Relaxed crystal structures

Pd2Au7 (C2/m), relaxed in r2SCAN:
{"group": "C2/m", "cell": {"a": 9.089, "b": 4.072, "c": 8.643, "beta": 108.19}, "sites": [["Au", "2a", 0, 0, 0], ["Au", "4i", 0.3331, 0, 0.1107], ["Pd", "4i", 0.6669, 0, 0.2222], ["Au", "4i", -0.0002, 0, 0.3314], ["Au", "4i", 0.3318, 0, 0.4435]]}

Ag3Al5 (Cm), relaxed in r2SCAN:
{"group": "Cm", "cell": {"a": 17.988, "b": 2.91, "c": 5.014, "beta": 95.4}, "sites": [["Ag", "2a", 0, 0, 0], ["Ag", "2a", 0.1317, 0, 0.3798], ["Ag", "2a", 0.4973, 0, 0.5025], ["Al", "2a", 0.2519, 0, 0.7537], ["Al", "2a", 0.3767, 0, 0.1267], ["Al", "2a", 0.6244, 0, 0.8729], ["Al", "2a", 0.752, 0, 0.2471], ["Al", "2a", 0.8756, 0, 0.626]]}

Ag3Al5 (R3m), relaxed in r2SCAN:
{"group": "R3m", "cell": {"a": 2.906, "c": 53.833}, "sites": [["Ag", "3a", 0, 0, 0], ["Al", "3a", 0, 0, 0.1264], ["Al", "3a", 0, 0, 0.251], ["Ag", "3a", 0, 0, 0.3778], ["Ag", "3a", 0, 0, 0.5012], ["Al", "3a", 0, 0, 0.6258], ["Al", "3a", 0, 0, 0.7515], ["Al", "3a", 0, 0, 0.8761]]}
